Relaxed crystal structures

LiCoVO4 (Imma), relaxed in r2SCAN:
{"group": "Imma", "cell": {"a": 5.793, "b": 5.872, "c": 8.158}, "sites": [["Co", "4a", 0, 0, 0], ["Li", "4d", 0.25, 0.25, 0.75], ["V", "4e", 0, 0.25, 0.3745], ["O", "8h", 0, 0.0149, 0.2525], ["O", "8i", 0.2506, 0.25, 0.0017]]}

LiNiFeV2O8 (Cm), relaxed in r2SCAN+U:
{"group": "Cm", "cell": {"a": 8.457, "b": 5.585, "c": 6.161, "beta": 90.53}, "sites": [["Ni", "2a", 0, 0, 0], ["Fe", "2a", 0.0011, 0, 0.5074], ["V", "2a", 0.35, 0, 0.2526], ["V", "2a", 0.6441, 0, 0.7502], ["Li", "2a", 0.6633, 0, 0.2506], ["O", "2a", 0.2361, 0, 0.0362], ["O", "2a", 0.2311, 0, 0.4672], ["O", "2a", 0.7578, 0, 0.9736], ["O", "2a", 0.7633, 0, 0.529], ["O", "4b", 0.4802, 0.2514, 0.2572], ["O", "4b", 0.5247, 0.2559, 0.7458]]}

LiMgFeV2O8 (Cm), relaxed in r2SCAN+U:
{"group": "Cm", "cell": {"a": 8.471, "b": 5.591, "c": 6.223, "beta": 90.59}, "sites": [["Mg", "2a", 0, 0, 0], ["Fe", "2a", 0.0019, 0, 0.5077], ["V", "2a", 0.3515, 0, 0.2581], ["V", "2a", 0.6437, 0, 0.7489], ["Li", "2a", 0.6644, 0, 0.252], ["O", "2a", 0.2399, 0, 0.0423], ["O", "2a", 0.2315, 0, 0.4694], ["O", "2a", 0.7545, 0, 0.9727], ["O", "2a", 0.7639, 0, 0.5309], ["O", "4b", 0.4804, 0.2517, 0.2606], ["O", "4b", 0.5255, 0.2559, 0.7441]]}

LiNiScV2O8 (Cm), relaxed in r2SCAN+U:
{"group": "Cm", "cell": {"a": 8.543, "b": 5.653, "c": 6.257, "beta": 90.41}, "sites": [["Ni", "2a", 0, 0, 0], ["Sc", "2a", 0.0008, 0, 0.5073], ["V", "2a", 0.3512, 0, 0.2437], ["V", "2a", 0.6431, 0, 0.7549], ["Li", "2a", 0.6625, 0, 0.2468], ["O", "2a", 0.2336, 0, 0.0353], ["O", "2a", 0.2393, 0, 0.4609], ["O", "2a", 0.7598, 0, 0.9713], ["O", "2a", 0.7539, 0, 0.5294], ["O", "4b", 0.4795, 0.2483, 0.2482], ["O", "4b", 0.5257, 0.2524, 0.7543]]}

NiScV2O8 (P-1), relaxed in r2SCAN+U:
{"group": "P-1", "cell": {"a": 4.965, "b": 5.021, "c": 6.238, "alpha": 92.14, "beta": 90.9, "gamma": 111.42}, "sites": [["Ni", "1a", 0, 0, 0], ["Sc", "1b", 0, 0, 0.5], ["V", "2i", 0.3628, 0.65, 0.7637], ["O", "2i", 0.2248, 0.7756, 0.9699], ["O", "2i", 0.2325, 0.277, 0.7573], ["O", "2i", 0.2525, 0.7501, 0.5395], ["O", "2i", 0.2481, 0.2038, 0.2332]]}

LiNiFeV2O8 (P-1), relaxed in r2SCAN+U:
{"group": "P-1", "cell": {"a": 5.737, "b": 6, "c": 5.75, "alpha": 58.22, "beta": 61.32, "gamma": 90.27}, "sites": [["Ni", "1a", 0, 0, 0], ["Fe", "1c", 0, 0.5, 0], ["Li", "1h", 0.5, 0.5, 0.5], ["V", "2i", 0.6204, 0.8742, 0.754], ["O", "2i", 0.7385, 0.7732, 0.512], ["O", "2i", 0.743, 0.2285, 0.5036], ["O", "2i", 0.242, 0.2578, -0.0064], ["O", "2i", 0.7498, 0.2493, 0.0097]]}

LiZnFeV2O8 (Cm), relaxed in r2SCAN+U:
{"group": "Cm", "cell": {"a": 8.449, "b": 5.605, "c": 6.231, "beta": 90.84}, "sites": [["Zn", "2a", 0, 0, 0], ["Fe", "2a", 0.0019, 0, 0.5086], ["V", "2a", 0.3508, 0, 0.2587], ["V", "2a", 0.6446, 0, 0.7496], ["Li", "2a", 0.6652, 0, 0.2525], ["O", "2a", 0.2378, 0, 0.0423], ["O", "2a", 0.2316, 0, 0.4699], ["O", "2a", 0.7563, 0, 0.9743], ["O", "2a", 0.7642, 0, 0.5319], ["O", "4b", 0.4803, 0.2505, 0.2634], ["O", "4b", 0.5258, 0.2549, 0.7436]]}

LiNiFeV2O8 (P-1), relaxed in r2SCAN:
{"group": "P-1", "cell": {"a": 5.73, "b": 5.964, "c": 5.723, "alpha": 58.5, "beta": 61.11, "gamma": 90.3}, "sites": [["Ni", "1a", 0, 0, 0], ["Fe", "1c", 0, 0.5, 0], ["Li", "1h", 0.5, 0.5, 0.5], ["V", "2i", 0.6213, 0.8751, 0.7525], ["O", "2i", 0.7409, 0.7746, 0.5066], ["O", "2i", 0.7441, 0.2301, 0.5025], ["O", "2i", 0.2408, 0.2568, -0.0049], ["O", "2i", 0.7503, 0.2484, 0.01]]}

LiNiFeV2O8 (P1), relaxed in r2SCAN+U:
{"group": "P1", "cell": {"a": 5.226, "b": 5.022, "c": 6.428, "alpha": 61.83, "beta": 83.1, "gamma": 78.77}, "sites": [["Li", "1a", 0, 0, 0], ["Ni", "1a", 0.0839, 0.2767, 0.3883], ["Fe", "1a", 0.5756, 1.0117, 0.6663], ["V", "1a", 0.1518, 0.5263, 0.795], ["V", "1a", 0.5102, 0.7693, 0.2598], ["O", "1a", 0.7015, 0.4343, 0.4477], ["O", "1a", -0.0556, 0.8585, 0.6146], ["O", "1a", 0.2242, 0.6859, 0.2341], ["O", "1a", 0.4296, 0.6215, 0.8233], ["O", "1a", 0.0104, 0.3439, 0.063], ["O", "1a", 0.6588, 0.9425, 0.9847], ["O", "1a", 0.2137, 0.2424, 0.6973], ["O", "1a", 0.4466, 1.0303, 0.3748]]}

LiZnFeV2O8 (P1), relaxed in r2SCAN+U:
{"group": "P1", "cell": {"a": 5.214, "b": 5.352, "c": 6.64, "alpha": 68.56, "beta": 86.92, "gamma": 68.66}, "sites": [["Li", "1a", 0, 0, 0], ["Zn", "1a", 0.2646, 0.255, 0.2893], ["Fe", "1a", 0.7063, 0.7898, 0.6722], ["V", "1a", 0.3458, 0.3763, 0.7608], ["V", "1a", 0.6274, 0.6627, 0.2016], ["O", "1a", 0.8696, 0.3383, 0.3311], ["O", "1a", 0.0898, 0.6982, 0.6255], ["O", "1a", 0.3249, 0.6249, 0.1634], ["O", "1a", 0.6415, 0.4361, 0.799], ["O", "1a", 0.2253, 0.2224, -0.0044], ["O", "1a", 0.7511, 0.821, 0.9572], ["O", "1a", 0.3968, 0.1641, 0.604], ["O", "1a", 0.588, 0.8669, 0.3661]]}

NiFeV2O8 (P1), relaxed in r2SCAN+U:
{"group": "P1", "cell": {"a": 5.057, "b": 4.924, "c": 6.342, "alpha": 61.49, "beta": 83.22, "gamma": 80.08}, "sites": [["Ni", "1a", 0.0839, 0.2767, 0.3883], ["Fe", "1a", 0.5709, 0.0162, 0.668], ["V", "1a", 0.1274, 0.4985, 0.8111], ["V", "1a", 0.5213, 0.7851, 0.2522], ["O", "1a", 0.7266, 0.4371, 0.446], ["O", "1a", 0.9329, 0.834, 0.6154], ["O", "1a", 0.2396, 0.6844, 0.2286], ["O", "1a", 0.4163, 0.6065, 0.8186], ["O", "1a", 0.9914, 0.324, 0.0962], ["O", "1a", 0.6596, 0.9644, 0.9737], ["O", "1a", 0.2016, 0.2375, 0.6806], ["O", "1a", 0.4288, 0.0622, 0.3662]]}
